Relaxed structures from a DFT study of O on C's site at the Si core of the basal 30° Shockley partial in SiC (P63mc)

They can include metastable forms and reference structures, such as a clean host or a free molecule. Learned potentials proposed many of the starting structures, and made any amorphous part.

The defect in the dipole's cell (C447OSi448), relaxed in r2SCAN:
896
Lattice="19.1785 -20.1684 -0.681 18.2296 20.1684 0.7312 0 0 12.3107" pbc="T T T"
Si 11.869 0.265 0.046
Si 20.821 -2.199 0.131
C 15.396 -0.331 0.087
C 17.265 -17.962 0.197
Si 20.834 -17.333 0.195
C 20.9 -5.352 0.237
Si 19.108 -4.729 0.227
C 19.055 -2.834 0.158
C 24.441 -2.793 0.177
Si 15.493 -2.22 0.193
Si 26.223 -2.13 0.184
C 15.549 -15.443 0.299
C 20.887 -15.442 0.25
Si 19.113 -14.81 0.265
C 19.141 -12.915 0.295
C 24.501 -12.925 0.31
Si 15.582 -12.295 0.335
Si 20.926 -12.289 0.292
C 15.592 -10.409 0.331
C 20.933 -10.397 0.301
Si 17.369 -9.775 0.304
Si 22.716 -9.76 0.318
C 17.363 -7.881 0.284
C 22.709 -7.858 0.31
Si 15.584 -7.263 0.3
Si 20.921 -7.243 0.279
C 15.564 -5.377 0.272
C 26.288 -5.291 0.344
Si 13.784 -4.757 0.313
Si 24.48 -4.69 0.267
C 13.744 -2.864 0.276
Si 10.251 -2.318 0.337
C 13.803 -12.916 0.379
C 10.258 -10.393 0.435
C 26.288 -10.402 0.376
Si 12.037 -9.777 0.383
Si 28.072 -9.768 0.439
C 12.034 -7.895 0.361
Si 10.254 -7.286 0.421
Si 26.29 -7.206 0.379
C 10.251 -5.414 0.423
C 28.069 -7.857 0.459
Si 8.48 -4.785 0.496
Si 29.911 -4.743 0.486
C 8.487 -2.906 0.534
C 29.988 -2.893 0.476
C 31.691 -5.374 0.573
Si 4.999 -2.221 0.647
Si 31.786 -2.239 0.639
Si 8.667 0.248 0.59
C 3.221 -2.844 0.661
C 5.073 -0.327 0.746
C 31.896 -0.348 0.809
Si 3.324 0.312 0.774
Si 35.413 0.316 0.835
Si 30.085 0.07 0.893
C 3.424 2.203 0.872
Si 7.05 2.788 0.935
C 8.847 2.115 0.986
Si 33.733 2.836 0.974
C 7.09 4.686 0.992
Si 5.303 5.339 0.962
Si 7.112 7.862 1.034
C 30.161 2.106 1.106
Si 10.698 5.297 1.118
Si 32.01 5.356 1.093
C 10.69 7.211 1.117
Si 28.479 2.951 1.18
C 28.492 4.813 1.185
C 26.709 7.296 1.242
Si 12.473 7.851 1.199
Si 28.488 7.901 1.184
C 12.466 9.751 1.206
Si 24.927 10.4 1.232
C 24.93 12.281 1.225
Si 12.482 12.91 1.232
C 24.989 2.263 1.333
C 12.497 4.683 1.255
C 23.177 4.758 1.33
Si 16.077 5.349 1.326
Si 21.4 5.375 1.346
Si 26.709 5.418 1.256
C 16.052 7.245 1.28
C 21.382 7.267 1.311
Si 17.828 7.875 1.302
Si 23.152 7.9 1.288
C 17.819 9.764 1.289
C 23.149 9.779 1.268
Si 14.252 10.384 1.253
Si 19.598 10.399 1.291
C 14.261 12.281 1.27
C 19.606 12.292 1.296
Si 17.83 12.913 1.302
Si 23.16 12.909 1.27
C 17.856 14.803 1.331
C 23.176 14.792 1.299
Si 16.085 15.434 1.325
Si 21.412 15.431 1.333
Si 25.054 0.364 1.449
C 14.341 2.189 1.422
C 19.706 2.216 1.432
Si 12.524 2.785 1.352
Si 17.917 2.837 1.428
Si 23.215 2.871 1.381
C 17.865 4.726 1.359
C 16.136 17.329 1.387
Si 17.923 17.961 1.409
C 23.335 -0.295 1.529
Si 19.807 0.321 1.537
C 17.998 19.857 1.493
C 18.06 -0.322 1.575
Si 14.453 0.298 1.6
C 19.928 -17.96 1.72
Si 18.163 -17.33 1.742
C 16.396 -2.847 1.732
C 21.735 -2.82 1.692
Si 18.152 -2.211 1.685
Si 23.507 -2.179 1.683
C 12.664 -0.352 1.694
C 18.213 -15.441 1.799
Si 16.444 -14.809 1.834
Si 21.792 -14.814 1.798
C 21.819 -12.915 1.828
Si 18.251 -12.291 1.839
Si 23.607 -12.292 1.847
C 18.26 -10.403 1.842
Si 20.04 -9.768 1.837
C 14.696 -7.883 1.849
C 20.032 -7.871 1.821
Si 18.249 -7.254 1.815
C 18.228 -5.365 1.779
C 23.588 -5.328 1.809
Si 16.443 -4.74 1.792
Si 21.787 -4.716 1.77
C 27.246 -2.666 1.773
Si 12.83 -2.235 1.807
C 16.47 -12.917 1.864
Si 12.923 -12.279 1.926
C 12.928 -10.401 1.914
C 23.612 -10.393 1.863
Si 14.703 -9.774 1.872
Si 25.396 -9.755 1.905
C 25.392 -7.841 1.908
Si 12.915 -7.268 1.887
Si 23.601 -7.225 1.852
C 12.896 -5.381 1.869
Si 11.115 -4.759 1.945
Si 27.214 -4.627 1.876
Si 29.157 -2.079 1.929
Si 9.365 -9.774 1.981
C 9.363 -7.899 1.966
Si 7.591 -7.276 2.024
Si 28.969 -7.22 2.014
C 7.599 -5.4 2.045
C 28.985 -5.313 2.013
C 11.068 -2.833 1.95
Si 5.84 -4.749 2.103
Si 32.584 -4.728 2.141
Si 7.666 -2.259 2.115
C 5.877 -2.856 2.16
C 32.633 -2.831 2.208
Si 2.348 -2.209 2.21
C 7.826 -0.367 2.193
Si 34.428 -2.204 2.251
C 2.417 -0.313 2.29
Si 0.663 0.318 2.312
Si 6.025 0.288 2.274
C 34.498 -0.308 2.363
Si 32.729 0.325 2.385
C 6.125 2.175 2.442
Si 4.343 2.821 2.427
Si 27.577 0.628 2.459
C 32.834 2.211 2.507
C 4.394 4.714 2.486
Si 9.78 2.727 2.616
Si 31.074 2.824 2.601
C 9.791 4.646 2.621
C 31.114 4.727 2.636
Si 8 5.31 2.555
C 8.008 7.223 2.579
Si 9.793 7.85 2.645
C 27.58 2.428 2.739
Si 29.367 5.415 2.713
C 29.375 7.293 2.717
C 9.788 9.756 2.669
Si 11.57 10.393 2.735
Si 25.822 2.95 2.847
C 25.812 4.814 2.814
Si 13.395 5.329 2.796
C 13.376 7.23 2.755
C 18.72 7.255 2.849
C 24.038 7.291 2.827
Si 15.155 7.865 2.807
Si 20.492 7.886 2.847
Si 25.815 7.906 2.785
C 15.145 9.758 2.801
C 20.486 9.772 2.829
C 25.815 9.779 2.763
Si 16.927 10.393 2.824
Si 22.262 10.404 2.811
C 11.572 12.3 2.756
C 16.934 12.29 2.836
C 22.269 12.292 2.811
Si 15.155 12.913 2.819
Si 20.497 12.915 2.836
C 15.181 14.805 2.848
C 11.607 2.135 2.894
C 22.354 2.234 2.94
Si 15.239 2.823 2.95
C 15.191 4.713 2.866
C 20.525 4.738 2.898
Si 18.744 5.361 2.891
Si 24.043 5.41 2.854
C 20.518 14.802 2.865
Si 18.751 15.435 2.88
C 18.796 17.329 2.938
C 26.02 -0.217 3
C 17.038 2.205 2.977
Si 20.574 2.849 2.958
C 15.405 -0.335 3.131
C 20.699 -0.31 3.095
Si 17.151 0.31 3.089
Si 22.444 0.339 3.053
C 19.053 -2.834 3.238
C 24.469 -2.774 3.248
Si 20.818 -2.198 3.211
O 28.868 0.019 3.22
C 17.264 -17.957 3.272
Si 20.834 -17.333 3.27
C 20.887 -15.442 3.327
Si 19.112 -14.81 3.341
C 15.565 -5.377 3.347
C 20.899 -5.352 3.316
Si 19.107 -4.729 3.306
Si 24.491 -4.678 3.341
C 13.744 -2.868 3.333
Si 15.493 -2.223 3.258
Si 26.266 -2.091 3.258
Si 11.793 0.254 3.294
C 15.548 -15.437 3.374
C 19.141 -12.914 3.372
C 24.5 -12.921 3.388
Si 15.584 -12.291 3.41
Si 20.926 -12.289 3.369
C 15.593 -10.406 3.405
C 20.933 -10.397 3.378
Si 17.37 -9.774 3.381
Si 22.715 -9.761 3.395
C 12.035 -7.894 3.438
C 17.364 -7.881 3.36
C 22.708 -7.859 3.386
Si 15.584 -7.263 3.378
Si 20.92 -7.243 3.357
C 26.297 -5.278 3.411
Si 13.785 -4.759 3.385
C 13.804 -12.908 3.453
C 10.257 -10.388 3.513
C 26.29 -10.4 3.452
Si 12.038 -9.776 3.459
Si 28.073 -9.763 3.516
C 28.071 -7.848 3.535
Si 10.254 -7.287 3.489
Si 26.292 -7.198 3.451
C 10.249 -5.417 3.493
Si 8.478 -4.791 3.584
Si 29.886 -4.651 3.573
C 8.475 -2.917 3.645
C 29.919 -2.714 3.605
Si 10.23 -2.317 3.597
C 31.663 -5.333 3.652
C 3.221 -2.844 3.732
Si 5 -2.221 3.716
Si 31.727 -2.164 3.742
C 5.082 -0.326 3.789
Si 3.327 0.312 3.83
Si 8.594 0.263 3.839
C 31.772 -0.261 3.912
Si 35.412 0.322 3.906
C 3.426 2.203 3.945
Si 7.036 2.804 4.02
Si 33.733 2.844 4.048
Si 5.299 5.345 4.04
C 8.812 2.139 4.082
C 7.082 4.696 4.071
Si 7.112 7.863 4.112
C 10.219 -0.507 4.159
Si 30.066 0.468 4.239
C 30.197 2.302 4.19
Si 10.7 5.297 4.192
Si 32.013 5.369 4.164
C 10.691 7.212 4.193
Si 28.453 2.961 4.269
C 12.503 4.688 4.326
C 28.476 4.824 4.271
Si 26.702 5.429 4.335
C 26.706 7.304 4.32
Si 12.473 7.853 4.276
Si 28.486 7.909 4.263
C 12.465 9.754 4.284
C 23.149 9.78 4.347
Si 14.248 10.392 4.331
Si 24.927 10.402 4.309
C 14.25 12.296 4.348
C 24.93 12.283 4.302
Si 12.468 12.933 4.309
Si 23.16 12.91 4.345
C 24.989 2.275 4.412
Si 12.537 2.796 4.423
C 17.863 4.725 4.438
C 23.176 4.76 4.409
Si 16.075 5.348 4.404
Si 21.4 5.377 4.425
C 16.052 7.244 4.358
C 21.382 7.268 4.389
Si 17.827 7.876 4.38
Si 23.151 7.902 4.367
C 17.819 9.765 4.367
Si 19.597 10.4 4.369
C 19.605 12.293 4.375
Si 17.829 12.915 4.38
C 17.854 14.805 4.409
C 23.176 14.793 4.372
Si 16.082 15.438 4.403
Si 21.411 15.432 4.408
Si 25.101 0.384 4.517
C 14.358 2.19 4.494
C 19.703 2.216 4.512
Si 17.915 2.835 4.507
Si 23.216 2.873 4.46
C 16.132 17.334 4.463
Si 17.921 17.964 4.485
C 23.359 -0.284 4.596
Si 19.797 0.32 4.617
C 17.995 19.859 4.568
C 18.042 -0.321 4.656
Si 14.538 0.297 4.662
C 19.931 -17.96 4.796
Si 18.164 -17.33 4.819
Si 21.79 -4.714 4.844
C 16.385 -2.843 4.811
C 21.741 -2.817 4.764
Si 18.145 -2.21 4.763
Si 23.515 -2.169 4.754
C 12.848 -0.367 4.75
C 18.213 -15.441 4.876
Si 16.443 -14.807 4.913
Si 21.788 -14.81 4.876
C 16.469 -12.914 4.942
C 21.817 -12.913 4.906
Si 18.251 -12.291 4.917
Si 23.607 -12.291 4.925
C 18.26 -10.402 4.919
C 23.612 -10.393 4.941
Si 20.039 -9.768 4.914
C 14.707 -7.895 4.927
C 20.031 -7.871 4.898
Si 18.248 -7.253 4.893
Si 23.602 -7.225 4.926
C 12.929 -5.42 4.946
C 18.225 -5.364 4.856
C 23.59 -5.328 4.88
Si 16.438 -4.739 4.871
C 27.208 -2.703 4.879
Si 12.875 -2.262 4.881
Si 12.925 -12.275 5.005
C 12.93 -10.397 4.992
Si 14.709 -9.778 4.95
Si 25.396 -9.754 4.98
C 9.366 -7.89 5.045
C 25.393 -7.839 4.98
Si 12.932 -7.288 4.965
Si 11.156 -4.838 5.019
Si 27.197 -4.636 4.961
C 11.169 -3.009 5.02
Si 9.367 -9.77 5.061
Si 7.59 -7.277 5.104
Si 28.97 -7.209 5.086
C 7.591 -5.405 5.125
C 28.981 -5.295 5.091
Si 5.83 -4.755 5.181
Si 32.579 -4.713 5.212
C 5.845 -2.869 5.239
Si 7.603 -2.251 5.197
Si 29.032 -2.111 5.195
C 32.628 -2.812 5.273
Si 2.355 -2.208 5.287
Si 34.427 -2.199 5.324
C 7.614 -0.357 5.293
C 2.435 -0.312 5.364
C 34.506 -0.302 5.426
Si 0.671 0.318 5.387
Si 5.928 0.304 5.365
Si 32.754 0.344 5.471
C 6.1 2.189 5.521
Si 4.332 2.833 5.507
C 32.842 2.23 5.589
C 4.387 4.722 5.563
Si 8.002 5.312 5.632
C 29.191 -0.254 5.685
Si 9.799 2.74 5.684
Si 31.101 2.9 5.699
C 9.796 4.653 5.698
C 31.127 4.773 5.725
C 8.008 7.224 5.656
Si 9.793 7.851 5.722
C 9.788 9.758 5.744
C 27.586 2.379 5.813
Si 29.368 5.432 5.789
C 13.374 7.229 5.833
C 29.376 7.304 5.793
C 25.816 9.783 5.843
Si 11.57 10.396 5.811
C 11.57 12.306 5.833
C 10.245 -0.516 5.899
Si 25.832 2.936 5.923
C 15.189 4.712 5.947
C 25.818 4.805 5.894
Si 13.393 5.325 5.877
Si 24.047 5.405 5.933
C 18.721 7.255 5.926
C 24.04 7.289 5.904
Si 15.154 7.865 5.883
Si 20.493 7.886 5.925
Si 25.816 7.91 5.864
C 15.144 9.759 5.876
C 20.487 9.772 5.907
Si 16.925 10.395 5.901
Si 22.263 10.405 5.89
C 16.931 12.292 5.913
C 22.27 12.294 5.889
Si 15.152 12.918 5.897
Si 20.497 12.916 5.914
C 15.176 14.811 5.924
C 20.52 14.803 5.942
C 11.638 2.154 5.953
C 22.357 2.233 6.019
Si 15.235 2.822 6.03
Si 20.576 2.848 6.036
C 20.526 4.737 5.976
Si 18.745 5.361 5.969
Si 18.751 15.437 5.957
C 18.799 17.332 6.013
C 25.952 -0.275 6.058
Si 22.455 0.337 6.123
C 17.035 2.206 6.059
C 15.397 -0.331 6.243
C 20.707 -0.311 6.169
Si 11.869 0.265 6.201
Si 17.147 0.311 6.188
Si 27.592 0.564 6.2
Si 20.833 -17.332 6.349
C 19.055 -2.834 6.312
C 24.437 -2.795 6.332
Si 15.493 -2.22 6.349
Si 20.822 -2.199 6.285
Si 26.213 -2.128 6.34
C 17.268 -17.957 6.35
C 20.885 -15.442 6.405
Si 19.111 -14.81 6.42
Si 20.925 -12.289 6.447
C 17.364 -7.88 6.44
Si 20.921 -7.243 6.434
C 15.564 -5.377 6.428
C 20.901 -5.352 6.391
Si 19.108 -4.729 6.382
Si 24.478 -4.691 6.421
C 13.744 -2.864 6.432
C 15.55 -15.434 6.456
C 13.806 -12.899 6.538
C 19.14 -12.914 6.45
C 24.502 -12.925 6.465
Si 15.585 -12.288 6.492
C 15.594 -10.404 6.487
C 20.933 -10.397 6.456
C 26.289 -10.4 6.529
Si 12.038 -9.777 6.54
Si 17.37 -9.773 6.46
Si 22.715 -9.76 6.472
C 12.035 -7.894 6.516
C 22.709 -7.858 6.462
Si 15.584 -7.262 6.456
Si 26.289 -7.205 6.529
C 26.286 -5.291 6.492
Si 13.784 -4.757 6.468
Si 10.251 -2.318 6.492
C 10.258 -10.39 6.592
Si 28.073 -9.764 6.591
C 28.07 -7.849 6.608
Si 10.255 -7.286 6.577
C 10.251 -5.414 6.578
C 31.677 -5.349 6.729
Si 8.48 -4.785 6.651
Si 29.9 -4.695 6.668
C 8.487 -2.906 6.689
C 29.947 -2.803 6.719
Si 8.667 0.248 6.745
C 3.221 -2.844 6.814
Si 4.999 -2.221 6.801
Si 31.756 -2.19 6.827
C 5.072 -0.327 6.9
Si 3.324 0.313 6.927
C 31.891 -0.294 7.003
Si 35.414 0.321 6.985
C 3.423 2.203 7.026
C 8.847 2.115 7.141
Si 7.049 2.788 7.09
Si 33.739 2.846 7.133
C 7.089 4.686 7.147
Si 5.303 5.34 7.117
Si 30.162 0.348 7.151
C 30.207 2.251 7.229
Si 7.112 7.863 7.189
Si 28.48 2.975 7.334
C 28.489 4.83 7.342
Si 10.698 5.297 7.272
Si 32.019 5.383 7.254
C 10.69 7.212 7.271
Si 28.487 7.907 7.343
C 12.497 4.683 7.41
Si 26.708 5.424 7.412
C 16.053 7.245 7.434
C 26.707 7.301 7.397
Si 12.473 7.853 7.353
Si 23.153 7.899 7.445
C 12.465 9.754 7.36
C 17.819 9.765 7.443
C 23.15 9.778 7.424
Si 14.249 10.39 7.408
Si 19.597 10.4 7.446
Si 24.927 10.401 7.389
C 14.255 12.291 7.426
C 24.93 12.282 7.381
Si 12.475 12.925 7.387
Si 23.16 12.91 7.425
C 24.997 2.256 7.491
Si 12.524 2.785 7.507
Si 23.222 2.867 7.539
C 17.865 4.726 7.515
C 23.181 4.755 7.487
Si 16.077 5.349 7.481
Si 21.403 5.374 7.503
C 21.384 7.266 7.467
Si 17.828 7.876 7.457
C 19.604 12.293 7.451
Si 17.828 12.915 7.457
C 17.853 14.805 7.485
C 23.176 14.792 7.454
Si 16.081 15.439 7.479
Si 21.412 15.432 7.487
C 16.131 17.336 7.537
Si 25.077 0.355 7.608
C 14.341 2.189 7.577
C 19.706 2.216 7.589
Si 17.918 2.837 7.585
Si 17.922 17.964 7.561
C 17.997 19.859 7.641
C 18.061 -0.322 7.732
C 23.345 -0.295 7.688
Si 19.809 0.321 7.694
C 21.733 -2.821 7.846
Si 18.153 -2.211 7.84
Si 23.504 -2.18 7.839
C 12.664 -0.353 7.849
Si 14.453 0.297 7.755
C 19.929 -17.96 7.875
Si 18.165 -17.33 7.899
C 18.228 -5.365 7.934
Si 16.444 -4.74 7.948
Si 21.785 -4.717 7.924
C 16.396 -2.847 7.887
C 18.213 -15.441 7.955
Si 16.444 -14.809 7.994
Si 21.791 -14.815 7.953
C 16.47 -12.916 8.021
C 21.818 -12.916 7.983
Si 18.251 -12.292 7.995
Si 23.606 -12.292 8.002
C 18.261 -10.403 7.997
C 23.611 -10.395 8.018
Si 14.703 -9.774 8.029
Si 20.04 -9.768 7.992
C 14.696 -7.883 8.005
C 20.033 -7.871 7.976
Si 12.915 -7.268 8.043
Si 18.25 -7.253 7.971
Si 23.6 -7.229 8.005
C 12.896 -5.381 8.024
C 23.585 -5.333 7.962
Si 27.195 -4.654 8.038
C 27.209 -2.717 7.953
Si 12.83 -2.235 7.963
Si 12.923 -12.28 8.088
C 12.928 -10.401 8.073
Si 9.365 -9.775 8.139
Si 25.395 -9.758 8.058
C 9.363 -7.899 8.122
C 25.39 -7.846 8.058
Si 11.115 -4.759 8.1
C 11.068 -2.833 8.106
Si 7.59 -7.276 8.18
Si 28.967 -7.227 8.166
C 7.599 -5.4 8.201
C 28.978 -5.323 8.173
Si 5.84 -4.749 8.258
Si 32.586 -4.727 8.294
C 5.877 -2.855 8.315
Si 7.666 -2.259 8.271
Si 29.056 -2.161 8.263
C 7.826 -0.367 8.348
C 32.64 -2.831 8.358
Si 2.349 -2.208 8.364
Si 34.437 -2.204 8.407
C 2.418 -0.313 8.443
Si 6.024 0.288 8.429
C 34.53 -0.309 8.517
Si 0.665 0.318 8.465
Si 27.634 0.552 8.543
C 29.27 -0.3 8.64
Si 32.776 0.325 8.562
C 6.124 2.175 8.597
Si 4.343 2.82 8.582
C 4.393 4.714 8.64
C 32.847 2.216 8.668
Si 8 5.31 8.71
C 8.007 7.223 8.733
Si 9.78 2.727 8.772
Si 31.096 2.862 8.763
C 9.791 4.646 8.776
C 31.125 4.749 8.799
Si 9.793 7.85 8.799
C 9.788 9.755 8.821
C 27.619 2.371 8.895
Si 29.368 5.415 8.875
C 13.375 7.23 8.908
C 29.375 7.293 8.874
Si 25.818 7.904 8.942
C 25.816 9.778 8.921
Si 11.57 10.391 8.888
C 11.571 12.298 8.91
C 11.607 2.135 9.049
Si 25.852 2.921 9
C 15.191 4.712 9.021
C 25.827 4.793 8.968
Si 13.395 5.328 8.951
Si 18.745 5.36 9.046
Si 24.054 5.399 9.01
C 18.721 7.255 9.004
C 24.043 7.283 8.982
Si 15.155 7.865 8.96
Si 20.494 7.885 9.003
C 15.145 9.757 8.954
C 20.487 9.771 8.984
Si 16.927 10.393 8.979
Si 22.263 10.403 8.967
C 16.935 12.29 8.99
C 22.269 12.291 8.966
Si 15.156 12.913 8.975
Si 20.497 12.915 8.991
C 15.183 14.805 9.002
C 20.519 14.802 9.02
Si 18.752 15.435 9.033
C 17.037 2.205 9.132
C 22.358 2.231 9.097
Si 15.239 2.823 9.105
Si 20.577 2.848 9.114
C 20.527 4.736 9.053
C 18.798 17.33 9.089
C 26.053 -0.249 9.165
Si 17.151 0.31 9.245
Si 22.454 0.336 9.211
C 15.405 -0.335 9.287
C 20.705 -0.311 9.253
C 17.269 -17.96 9.431
Si 20.835 -17.334 9.426
C 19.054 -2.834 9.394
C 24.449 -2.788 9.407
Si 15.494 -2.223 9.413
Si 20.819 -2.199 9.367
Si 26.238 -2.123 9.424
Si 11.792 0.254 9.449
C 15.55 -15.443 9.536
C 20.887 -15.443 9.483
Si 19.112 -14.811 9.498
C 19.141 -12.915 9.528
C 24.499 -12.923 9.543
Si 20.926 -12.29 9.524
C 20.933 -10.398 9.533
Si 17.369 -9.775 9.537
C 17.363 -7.881 9.516
C 22.709 -7.861 9.542
Si 15.584 -7.263 9.533
Si 20.921 -7.244 9.513
C 15.565 -5.378 9.502
C 20.9 -5.353 9.472
Si 13.785 -4.759 9.541
Si 19.108 -4.729 9.461
Si 24.482 -4.69 9.498
C 13.745 -2.868 9.488
C 13.803 -12.918 9.618
Si 15.583 -12.295 9.569
C 15.592 -10.409 9.561
C 26.287 -10.404 9.607
Si 12.037 -9.777 9.616
Si 22.715 -9.762 9.551
C 12.034 -7.895 9.594
Si 10.254 -7.288 9.645
Si 26.287 -7.214 9.606
C 10.249 -5.417 9.649
C 26.284 -5.304 9.567
C 10.257 -10.392 9.67
Si 28.071 -9.772 9.669
C 28.067 -7.864 9.685
Si 8.478 -4.79 9.74
Si 29.898 -4.719 9.744
C 31.678 -5.363 9.806
C 8.475 -2.917 9.8
C 29.945 -2.828 9.789
Si 10.23 -2.317 9.753
C 3.221 -2.844 9.887
Si 5 -2.221 9.871
Si 31.756 -2.202 9.904
C 5.081 -0.326 9.944
Si 3.327 0.312 9.986
Si 8.594 0.262 9.994
C 31.865 -0.308 10.08
Si 35.43 0.318 10.067
C 3.426 2.202 10.101
Si 30.107 0.336 10.163
C 8.812 2.139 10.238
Si 7.035 2.803 10.175
Si 33.736 2.837 10.213
C 7.081 4.696 10.226
Si 5.299 5.344 10.195
C 10.218 -0.507 10.314
C 30.204 2.221 10.299
Si 10.699 5.297 10.347
Si 32.012 5.353 10.336
C 10.69 7.211 10.348
Si 7.11 7.861 10.267
Si 28.476 2.914 10.421
C 28.484 4.793 10.425
Si 12.473 7.851 10.431
Si 28.487 7.903 10.42
C 12.466 9.75 10.438
C 12.503 4.688 10.481
Si 26.713 5.412 10.49
C 16.052 7.243 10.512
C 21.384 7.265 10.544
C 26.71 7.293 10.475
Si 17.828 7.875 10.535
Si 23.154 7.897 10.522
C 17.819 9.763 10.521
C 23.15 9.777 10.502
Si 14.251 10.386 10.486
Si 19.598 10.398 10.524
Si 24.927 10.4 10.465
C 14.257 12.285 10.503
C 19.606 12.291 10.529
C 24.93 12.282 10.458
Si 12.476 12.914 10.464
Si 17.831 12.913 10.534
Si 23.16 12.91 10.501
C 23.176 14.793 10.527
C 14.357 2.19 10.649
C 25.001 2.264 10.564
Si 12.537 2.795 10.578
Si 23.226 2.867 10.613
C 17.864 4.724 10.592
C 23.182 4.755 10.564
Si 16.075 5.347 10.559
Si 21.404 5.374 10.58
C 17.859 14.802 10.563
Si 16.088 15.433 10.557
Si 21.412 15.432 10.562
C 16.145 17.328 10.614
Si 17.929 17.962 10.639
Si 25.13 0.375 10.677
C 19.703 2.215 10.666
Si 17.915 2.835 10.662
C 18.009 19.857 10.724
C 18.042 -0.321 10.811
C 23.377 -0.287 10.755
Si 14.538 0.296 10.817
Si 19.798 0.32 10.772
C 21.739 -2.818 10.922
Si 18.145 -2.21 10.919
Si 23.512 -2.174 10.912
C 12.848 -0.368 10.905
C 19.933 -17.962 10.954
Si 18.166 -17.333 10.977
C 18.215 -15.443 11.033
Si 21.789 -14.811 11.031
Si 18.248 -7.254 11.049
C 18.225 -5.365 11.012
C 23.587 -5.332 11.039
Si 16.439 -4.739 11.026
Si 21.788 -4.715 11.002
C 16.385 -2.844 10.966
C 27.193 -2.745 11.027
Si 12.875 -2.262 11.037
Si 16.444 -14.811 11.071
C 16.47 -12.917 11.099
C 21.817 -12.913 11.062
Si 18.251 -12.292 11.073
Si 23.606 -12.292 11.081
C 12.929 -10.402 11.149
C 18.26 -10.404 11.075
C 23.611 -10.395 11.097
Si 14.707 -9.781 11.106
Si 20.039 -9.768 11.07
Si 25.396 -9.758 11.138
C 14.707 -7.897 11.082
C 20.032 -7.872 11.054
C 25.392 -7.844 11.14
Si 12.932 -7.288 11.12
Si 23.601 -7.228 11.083
C 12.929 -5.42 11.101
Si 27.188 -4.668 11.113
Si 12.923 -12.281 11.162
Si 9.366 -9.772 11.216
C 9.366 -7.892 11.2
Si 28.964 -7.24 11.24
C 28.971 -5.348 11.242
Si 11.156 -4.838 11.174
C 11.169 -3.009 11.175
Si 7.589 -7.277 11.259
C 7.591 -5.405 11.281
Si 5.83 -4.755 11.337
Si 29.026 -2.195 11.302
Si 32.595 -4.743 11.366
C 5.844 -2.869 11.395
C 32.666 -2.853 11.417
Si 7.603 -2.251 11.352
Si 2.356 -2.209 11.443
C 7.614 -0.357 11.449
Si 34.449 -2.21 11.477
C 2.437 -0.314 11.522
Si 0.674 0.316 11.546
Si 5.928 0.303 11.521
C 29.145 -0.317 11.599
C 34.535 -0.316 11.585
Si 32.778 0.31 11.619
C 6.1 2.189 11.677
C 32.843 2.199 11.747
Si 4.332 2.832 11.663
C 4.387 4.721 11.719
Si 9.799 2.74 11.839
Si 8.002 5.311 11.787
C 8.008 7.222 11.812
Si 31.075 2.793 11.855
C 9.796 4.653 11.853
C 31.114 4.706 11.886
Si 29.37 5.407 11.943
C 29.378 7.287 11.947
Si 9.793 7.848 11.878
C 9.787 9.753 11.9
C 27.598 2.344 11.975
C 25.824 4.792 12.048
Si 13.393 5.325 12.032
C 13.374 7.227 11.988
Si 15.154 7.862 12.038
Si 25.819 7.904 12.018
C 15.146 9.754 12.032
C 25.817 9.779 11.997
Si 11.571 10.387 11.967
Si 22.263 10.404 12.044
C 11.572 12.292 11.988
C 22.27 12.293 12.044
C 10.244 -0.516 12.054
C 11.638 2.154 12.109
Si 25.843 2.921 12.076
C 15.189 4.712 12.102
C 20.527 4.736 12.129
Si 18.745 5.361 12.123
Si 24.052 5.4 12.087
C 18.721 7.255 12.081
C 24.043 7.284 12.06
Si 20.493 7.885 12.08
C 20.487 9.771 12.062
Si 16.928 10.391 12.057
C 16.937 12.286 12.068
Si 15.16 12.907 12.052
Si 20.498 12.915 12.069
C 15.19 14.796 12.079
C 20.521 14.802 12.098
Si 18.753 15.435 12.113
C 25.979 -0.266 12.24
C 17.035 2.205 12.214
C 22.358 2.232 12.17
Si 15.235 2.822 12.185
Si 20.576 2.848 12.189
C 18.801 17.33 12.17
C 20.707 -0.311 12.322
Si 17.146 0.311 12.342
Si 22.456 0.337 12.273
Si 27.65 0.521 12.351
